Relaxed structures: C2/c BiVO4(11-1) on C2/c GdNbO4(110)

1 cell of BiVO4(11-1) on 1 of GdNbO4(110), with [101] along [001]; the film is strained by +0.3% and −4.0% in the plane and +2.1% along its normal. The learned potential PET-MAD placed the film on the substrate, for up to three pairs of terminations. DFT then relaxed up to 6 Å on each side of the interface, with the rest of the substrate held and the rest of the film rigid, and the same atoms of each slab alone.

The interface (8 Bi, 8 Gd, 8 Nb, 64 O and 8 V atoms), relaxed in r2SCAN+rVV10:
96
Lattice="5.095 0 0 -2.3486 6.1138 0 0 0 51.2" pbc="T T F"
O 1.645 6.082 6.846
Gd 0.195 4.344 7.312
O 1.021 2.259 7.423
O 3.651 2.837 7.757
Nb -0.137 0.909 8.093
O -1.138 5.699 8.422
O 1.31 4.39 9.098
Nb 2.514 2.932 9.268
O 3.851 1.056 9.683
O 1.349 1.692 10.139
O -1.396 3.663 10.493
Gd -0.094 5.662 10.54
Gd -0.264 2.081 11.741
O 1.038 4.053 11.776
O -1.676 6.012 12.174
O 3.22 0.532 12.48
Nb 2.268 4.708 12.988
O 3.462 3.314 13.249
O 0.876 2.101 13.746
Nb 2.069 0.708 14.007
O 1.117 4.883 14.515
O -1.43 5.518 14.821
O 3.263 1.371 15.26
Gd -0.478 3.333 15.272
O 0.677 1.738 16.518
Gd 2.069 5.891 16.506
O 3.021 3.706 16.957
O 0.474 4.34 17.263
Nb 1.87 2.402 17.771
O 3.064 1.009 18.032
O -1.871 5.909 18.529
Nb -0.677 4.516 18.79
O 0.72 2.577 19.298
O 3.267 3.212 19.604
Gd 4.217 1.023 20.05
O 0.525 5.175 20.028
Gd 1.679 3.58 21.28
O -2.087 5.543 21.316
O 2.628 1.408 21.722
O 0.099 2.018 22.052
Nb 1.43 0.152 22.569
O 0.246 4.81 22.763
O 2.787 3.555 23.386
Nb 4.024 2.161 23.584
O 0.232 0.264 24.062
O 2.801 0.908 24.332
Gd 1.381 4.846 24.683
O 0.075 2.886 24.852
Bi 1.285 1.575 26.518
O 2.15 3.651 26.699
O 0.577 5.683 26.679
O -0.369 2.692 27.511
V 1.601 4.937 27.78
O -2.184 6.043 27.955
O 2.472 1.425 28.582
V 3.873 2.416 28.932
O 0.747 4.739 29.267
O 3.189 3.841 29.607
Bi -1.041 6.035 30.05
O -0.058 1.86 30.061
Bi 1.393 3.455 31.328
O 2.612 1.421 31.42
O 2.182 5.646 31.731
O -0.396 4.733 32.114
V 3.853 0.896 32.499
O 0.076 1.975 32.776
O 2.652 3.338 33.38
V -1.114 4.408 33.651
O 3.136 0.568 34.037
O -1.811 5.736 34.464
O 0.139 3.914 34.736
Bi 1.34 1.882 34.85
Bi 1.467 5.428 36.068
O 2.663 3.391 36.192
O -0.476 1.572 36.452
O 2.019 0.617 36.887
V 3.919 2.894 37.273
O 0.142 3.973 37.549
O 2.719 5.336 38.153
V 1.301 0.292 38.424
O 3.202 2.565 38.81
O 0.604 1.62 39.237
O 0.168 5.849 39.501
Bi 1.382 3.846 39.601
Bi 3.836 1.316 40.876
O 2.825 5.412 40.923
O -0.445 3.457 41.218
O 2.05 2.471 41.78
V -1.099 4.836 42.003
O 0.329 5.861 42.305
O -0.219 1.232 42.988
V 1.223 2.24 43.297
O 3.225 4.621 43.47
O 0.704 3.684 43.999
Bi 1.394 5.809 44.184
O 2.143 1.417 44.419

The slab of C2/c GdNbO4(110) alone (8 Gd, 8 Nb and 32 O atoms), relaxed in r2SCAN+rVV10:
48
Lattice="5.095 0 0 -2.3486 6.1138 0 0 0 32" pbc="T T F"
O 1.645 6.082 6.954
Gd 0.195 4.344 7.42
O 1.021 2.259 7.531
O 3.651 2.837 7.864
Nb -0.137 0.909 8.201
O -1.138 5.699 8.53
O 1.31 4.39 9.205
Nb 2.514 2.932 9.376
O 3.851 1.056 9.79
O 1.349 1.692 10.247
O -1.396 3.663 10.6
Gd -0.094 5.662 10.647
Gd -0.264 2.081 11.849
O 1.038 4.053 11.884
O -1.676 6.012 12.281
O 3.22 0.532 12.587
Nb 2.268 4.708 13.095
O 3.462 3.314 13.357
O 0.876 2.101 13.853
Nb 2.069 0.708 14.114
O 1.117 4.883 14.622
O -1.43 5.518 14.928
O 3.263 1.371 15.367
Gd -0.478 3.333 15.38
O 0.677 1.738 16.626
Gd 2.069 5.891 16.613
O 3.021 3.706 17.065
O 0.474 4.34 17.371
Nb 1.87 2.402 17.878
O 3.064 1.009 18.14
O -1.871 5.909 18.636
Nb -0.677 4.516 18.898
O 0.72 2.577 19.406
O 3.267 3.212 19.712
O 0.531 5.175 20.128
Gd 4.208 1.028 20.169
Gd 1.683 3.574 21.382
O -2.091 5.555 21.439
O 2.591 1.418 21.801
O 0.084 2.05 22.242
Nb 1.416 0.195 22.683
O 0.258 4.828 22.843
O 2.723 3.528 23.52
Nb 4.052 2.176 23.824
O 0.243 0.293 24.17
O 2.855 0.841 24.476
Gd 1.362 4.856 24.666
O -0.103 3.09 25.102

The strained slab of C2/c BiVO4(11-1) alone (8 Bi, 32 O and 8 V atoms), relaxed in r2SCAN+rVV10:
48
Lattice="5.095 0 0 -2.3486 6.1138 0 0 0 32" pbc="T T F"
O 0.672 5.85 7.052
Bi 1.395 1.467 7.284
O 2.112 3.583 7.473
O -0.412 2.65 7.989
V 1.595 5.03 8.172
O -2.053 6.035 8.474
O 2.465 1.419 9.153
V 3.9 2.439 9.459
O 0.758 4.809 9.689
O 3.255 3.824 10.243
O -0.03 1.851 10.537
Bi -1.013 5.959 10.592
Bi 1.428 3.435 11.861
O 2.645 1.43 11.957
O 2.183 5.626 12.267
O -0.379 4.721 12.649
V 3.869 0.884 13.035
O 0.092 1.963 13.311
O 2.669 3.326 13.915
V -1.098 4.396 14.186
O 3.152 0.556 14.572
O -1.794 5.724 14.999
O 0.156 3.902 15.272
Bi 1.356 1.87 15.385
Bi 1.484 5.416 16.603
O 2.68 3.379 16.727
O -0.459 1.56 16.988
O 2.036 0.605 17.422
V 3.936 2.882 17.808
O 0.159 3.961 18.085
O 2.735 5.324 18.689
V 1.317 0.28 18.96
O 3.219 2.553 19.346
O 0.621 1.608 19.773
O 0.185 5.837 20.036
Bi 1.399 3.834 20.136
Bi 3.853 1.304 21.411
O 2.842 5.4 21.458
O -0.429 3.445 21.753
O 2.066 2.459 22.316
V -1.082 4.824 22.538
O 0.345 5.849 22.841
O -0.202 1.22 23.523
V 1.24 2.228 23.833
O 3.241 4.609 24.005
O 0.721 3.672 24.534
Bi 1.411 5.797 24.719
O 2.16 1.405 24.954
